Relaxed structures: In0.75Ga0.25As/In0.3125Al0.6875As on In0.25Al0.75As(110)

Each layer is strained to the substrate's lattice, and an alloy is one quasirandom cell.

Bulk In0.3125Al0.6875As, strained in its (110) plane (11 Al, 16 As and 5 In atoms), relaxed in r2SCAN+rVV10:
32
Lattice="8.1614 0 0 0 11.542 0 0 0 8.2104" pbc="T T T"
As 2.04 10.007 0.927
In 4.116 0.01 1.034
In 8.124 0.003 1.036
As 6.106 4.33 1.016
Al 4.108 5.771 1.023
Al 8.129 5.772 1.023
As 6.118 9.895 1.035
As 2.049 4.439 1.124
As 0.003 1.62 3.081
Al 2.059 2.965 3.094
Al 6.105 2.959 3.094
As 4.189 7.099 3.079
As 8.054 7.122 3.088
In 2.054 8.587 3.099
Al 6.107 8.584 3.095
As 4.082 1.53 3.179
As 2.042 4.462 5.032
Al 4.115 0 5.128
As 6.12 4.352 5.143
Al 4.111 5.773 5.133
Al 8.131 5.775 5.133
As 6.022 9.984 5.12
In 8.129 11.539 5.124
As 2.138 10.097 5.231
As 4.193 1.462 7.085
As 8.057 1.553 7.185
In 2.065 2.968 7.17
Al 6.102 2.964 7.17
As 0 7.184 7.17
As 4.08 7.162 7.182
Al 2.054 8.584 7.164
Al 6.106 8.579 7.166

A superlattice of the two layers (22 Al, 64 As, 8 Ga and 34 In atoms), relaxed in r2SCAN:
128
Lattice="8.1614 0 0 0 11.542 0 0 0 33.7856" pbc="T T T"
As 6.102 4.219 1.01
As 2.043 9.94 1.038
As 6.115 9.905 0.989
As 2.047 4.306 1.099
In 4.1 5.839 1.068
In 8.132 5.831 1.069
In 4.097 11.521 1.11
In 8.142 11.507 1.098
As 0.002 1.386 3.28
In 2.061 2.929 3.299
In 6.094 2.93 3.299
In 2.056 8.651 3.327
In 6.104 8.65 3.287
As 4.071 1.299 3.393
As 4.084 7.071 3.371
As 8.157 7.101 3.376
As 2.039 4.44 5.43
As 6.123 4.472 5.434
As 6.033 10.136 5.417
Ga 0.016 5.812 5.453
Ga 4.066 5.799 5.454
As 2.134 10.04 5.547
In 0.029 11.541 5.465
Ga 4.061 11.518 5.467
As 4.084 1.329 7.499
In 6.096 2.941 7.547
As 3.999 7.145 7.511
As 0.092 7.174 7.503
Ga 2.064 8.604 7.545
In 6.111 8.64 7.541
As 8.16 1.424 7.61
In 2.068 2.934 7.554
As 2.048 9.89 9.654
As 2.058 4.239 9.794
As 6.111 4.262 9.781
In 0.017 5.808 9.78
In 4.072 5.818 9.78
As 6.12 9.973 9.78
In 0.026 11.504 9.751
In 4.06 11.517 9.755
As 0.011 1.359 11.951
In 2.065 2.902 12.02
In 6.094 2.894 12.012
In 2.059 8.664 11.982
In 6.106 8.657 12.027
As 4.065 1.264 12.066
As 0.005 7.115 12.072
As 4.079 7.086 12.066
As 2.042 4.455 14.114
As 6.123 4.486 14.107
Ga 0.018 5.818 14.146
Ga 4.068 5.81 14.149
In 0.029 11.52 14.143
As 2.133 10.008 14.231
As 6.032 10.105 14.185
Ga 4.058 11.497 14.151
As 4.084 1.394 16.128
As 8.159 1.485 16.232
In 6.096 3.005 16.244
Ga 2.062 8.555 16.228
In 2.067 3.004 16.276
As 0.088 7.095 16.265
As 4 7.069 16.275
In 6.11 8.591 16.305
As 2.044 9.98 18.225
In 0.007 0.029 18.362
In 4.076 0.039 18.355
Al 0.002 5.779 18.381
Al 4.082 5.778 18.382
As 2.053 4.417 18.482
As 6.111 4.409 18.453
As 6.12 10.003 18.5
As 0.007 1.642 20.419
As 4.185 7.128 20.424
As 8.06 7.151 20.432
In 2.055 8.615 20.438
As 4.076 1.55 20.519
Al 2.06 2.98 20.468
Al 6.105 2.978 20.469
Al 6.107 8.608 20.482
As 2.041 4.491 22.389
Al 4.114 0.024 22.475
In 8.123 0.02 22.466
As 6.12 4.376 22.509
Al 4.111 5.799 22.478
Al 8.13 5.802 22.478
As 6.019 10.007 22.498
As 2.136 10.125 22.574
As 4.193 1.485 24.437
As 8.054 1.573 24.534
In 2.063 2.987 24.522
Al 6.102 2.987 24.532
As 4.078 7.189 24.526
As 8.16 7.212 24.515
Al 2.053 8.614 24.513
Al 6.105 8.603 24.53
As 2.039 10.026 26.5
In 4.111 0.038 26.606
In 8.125 0.029 26.607
As 6.104 4.359 26.581
Al 4.104 5.796 26.572
Al 8.129 5.797 26.573
As 6.116 9.923 26.6
As 2.047 4.465 26.68
As 0.001 1.659 28.648
As 4.188 7.112 28.632
As 8.05 7.135 28.64
Al 6.104 8.6 28.644
As 4.078 1.572 28.748
Al 2.056 3.004 28.655
Al 6.104 2.996 28.662
In 2.052 8.601 28.679
As 2.038 4.477 30.61
As 6.018 10.036 30.633
Al 4.111 0.033 30.69
In 8.123 0.032 30.688
As 6.119 4.359 30.732
Al 4.11 5.787 30.686
Al 8.127 5.794 30.687
As 2.134 10.148 30.792
As 8.159 7.297 32.643
As 4.19 1.422 32.7
In 2.064 2.918 32.702
Al 6.1 2.921 32.735
As 4.077 7.271 32.651
Al 2.053 8.658 32.736
Al 6.103 8.651 32.672
As 8.057 1.515 32.803
